Relaxed structures: I4/mcm Fe2B(101) on Pna21 ZnGeN2(100)

2 cells of Fe2B(101) on 1 of ZnGeN2(100), with [010] along [001]; the film is strained by +2.0% and −2.9% in the plane and +0.5% along its normal. The learned potential PET-MAD placed the film on the substrate, for up to three pairs of terminations. DFT then relaxed up to 6 Å on each side of the interface, with the rest of the substrate held and the rest of the film rigid, and the same atoms of each slab alone.

The interface (14 B, 28 Fe, 14 Ge, 28 N and 14 Zn atoms), relaxed in r2SCAN+rVV10:
98
Lattice="5.1819 0 0 0 6.4198 0 0 0 43.2" pbc="T T F"
N 0.556 5.563 6.931
N 0.737 2.501 7.187
Zn 2.41 5.635 7.221
Ge 2.469 2.46 7.424
Zn 0.003 0.76 7.825
N 3.352 3.975 7.774
Ge 0.045 4.108 7.81
N 3.174 0.903 8.022
N 0.545 4.095 9.665
Ge 2.581 0.788 9.84
Zn 2.57 4.026 9.807
N 0.734 0.711 9.857
Zn 0.009 2.415 10.646
Ge 0.023 5.604 10.613
N 3.335 5.7 10.569
N 3.155 2.316 10.73
N 0.561 5.519 12.396
Ge 2.591 2.406 12.508
Zn 2.595 5.623 12.473
N 0.731 2.501 12.566
N 3.322 3.919 13.286
Ge 0 4.014 13.344
Zn 0.004 0.797 13.379
N 3.152 0.901 13.456
N 0.561 4.111 15.115
Ge 2.591 0.804 15.227
Zn 2.595 4.007 15.193
N 0.731 0.709 15.286
N 3.322 5.711 16.006
Zn 0.004 2.413 16.099
Ge 0 5.616 16.064
N 3.152 2.309 16.176
N 0.561 5.519 17.835
Ge 2.591 2.406 17.947
Zn 2.595 5.623 17.913
N 0.731 2.501 18.005
N 3.322 3.919 18.725
Zn 0.004 0.797 18.818
Ge 0 4.014 18.784
N 3.152 0.901 18.896
Zn 2.597 4.015 20.633
N 0.561 4.09 20.552
N 0.734 0.711 20.72
Ge 2.594 0.821 20.669
N 3.326 5.723 21.429
Ge 5.181 5.601 21.471
N 3.142 2.329 21.629
Zn 5.176 2.403 21.557
N 0.594 5.481 23.218
Zn 2.584 5.673 23.331
Ge 2.603 2.431 23.427
N 0.728 2.446 23.499
Zn 5.069 0.673 24.109
N 3.375 3.994 24.104
N 3.109 0.921 24.337
Ge 0.088 4.019 24.311
Fe 3.312 4.677 25.975
Fe 0.83 1.694 26.139
Fe 3.37 0.971 26.263
B 5.098 6.155 26.456
B 2.435 2.93 26.602
Fe 0.76 4.199 26.586
Fe 1.66 6.159 27.63
Fe 4.205 2.878 27.672
B 5.014 0.933 27.892
B 2.441 4.176 27.954
Fe 4.137 5.456 28.193
Fe 1.547 2.231 28.295
Fe 3.343 1.007 29.278
Fe 0.719 4.248 29.282
B 5.035 2.327 29.63
B 2.458 5.519 29.583
Fe 0.719 0.352 29.832
Fe 3.313 3.582 29.846
Fe 1.585 2.31 30.936
Fe 4.172 5.53 30.935
B 2.443 0.377 31.195
B 5.034 3.587 31.195
Fe 4.169 1.667 31.466
Fe 1.578 4.877 31.466
Fe 0.718 0.399 32.557
Fe 3.309 3.609 32.557
B 2.443 1.689 32.828
B 5.034 4.899 32.828
Fe 0.718 2.98 33.099
Fe 3.309 6.189 33.099
Fe 4.169 1.712 34.189
Fe 1.578 4.922 34.189
B 2.443 3.002 34.46
B 5.034 6.212 34.46
Fe 1.578 1.082 34.731
Fe 4.169 4.292 34.731
Fe 0.718 3.024 35.821
Fe 3.309 6.234 35.821
B 5.034 1.105 36.092
B 2.443 4.314 36.092
Fe 3.309 2.395 36.363
Fe 0.718 5.604 36.363

The slab of Pna21 ZnGeN2(100) alone (14 Ge, 28 N and 14 Zn atoms), relaxed in r2SCAN+rVV10:
56
Lattice="5.1819 0 0 0 6.4198 0 0 0 30.72" pbc="T T F"
N 0.556 5.563 6.644
N 0.737 2.501 6.9
Zn 2.41 5.635 6.934
Ge 2.469 2.46 7.137
Zn 0.003 0.76 7.539
N 3.352 3.975 7.487
Ge 0.045 4.108 7.523
N 3.174 0.903 7.736
N 0.545 4.095 9.379
Zn 2.57 4.026 9.52
N 0.734 0.711 9.57
Ge 2.581 0.788 9.553
Ge 0.023 5.604 10.326
N 3.335 5.7 10.282
N 3.155 2.316 10.444
Zn 0.009 2.415 10.359
N 0.561 5.519 12.109
Ge 2.591 2.406 12.221
Zn 2.595 5.623 12.187
N 0.731 2.501 12.279
N 3.322 3.919 12.999
Zn 0.004 0.797 13.092
Ge 0 4.014 13.058
N 3.152 0.901 13.17
N 0.561 4.111 14.829
Ge 2.591 0.804 14.941
Zn 2.595 4.007 14.906
N 0.731 0.709 14.999
N 3.322 5.711 15.719
Zn 0.004 2.413 15.812
Ge 0 5.616 15.777
N 3.152 2.309 15.889
N 0.561 5.519 17.548
Zn 2.595 5.623 17.626
Ge 2.591 2.406 17.66
N 0.731 2.501 17.718
N 3.322 3.919 18.439
Zn 0.004 0.797 18.531
Ge 0 4.014 18.497
N 3.152 0.901 18.609
N 0.563 4.107 20.272
N 0.742 0.716 20.436
Ge 2.611 0.816 20.394
Zn 2.601 4.006 20.365
N 3.325 5.709 21.143
Zn 5.16 2.394 21.201
Ge 5.167 5.628 21.17
N 3.136 2.324 21.334
N 0.585 5.514 22.976
Ge 2.634 2.311 23.198
N 0.757 2.448 23.205
Zn 2.594 5.658 23.185
Ge 5.06 3.961 23.601
Zn 5.007 0.781 23.784
N 3.323 3.922 23.804
N 3.145 0.853 24.079

The strained slab of I4/mcm Fe2B(101) alone (14 B and 28 Fe atoms), relaxed in r2SCAN+rVV10:
42
Lattice="5.1819 0 0 0 6.4198 0 0 0 24" pbc="T T F"
Fe 1.072 1.949 6.903
Fe 3.663 5.159 6.903
B 0.166 0.049 7.266
Fe 3.667 1.291 7.326
B 2.757 3.259 7.266
Fe 1.076 4.5 7.326
Fe 1.931 0.012 8.429
Fe 4.522 3.222 8.429
B 0.15 1.258 8.753
B 2.741 4.468 8.753
Fe 1.871 2.544 9.045
Fe 4.462 5.754 9.045
Fe 3.624 1.317 10.099
Fe 1.033 4.527 10.099
B 0.162 2.6 10.376
B 2.753 5.81 10.376
Fe 1.036 0.662 10.644
Fe 3.627 3.872 10.644
Fe 1.887 2.624 11.736
Fe 4.478 5.834 11.736
B 2.756 0.688 12
B 0.165 3.898 12
Fe 4.481 1.978 12.271
Fe 1.89 5.188 12.271
Fe 1.03 0.711 13.361
Fe 3.621 3.92 13.361
B 2.756 2.001 13.632
B 0.165 5.211 13.632
Fe 3.621 0.081 13.903
Fe 1.03 3.291 13.903
Fe 4.481 2.023 14.994
Fe 1.89 5.233 14.994
B 0.165 0.103 15.264
B 2.756 3.313 15.264
Fe 1.89 1.393 15.535
Fe 4.481 4.603 15.535
Fe 3.621 0.126 16.626
Fe 1.03 3.336 16.626
B 0.165 1.416 16.897
B 2.756 4.626 16.897
Fe 3.621 2.706 17.168
Fe 1.03 5.916 17.168
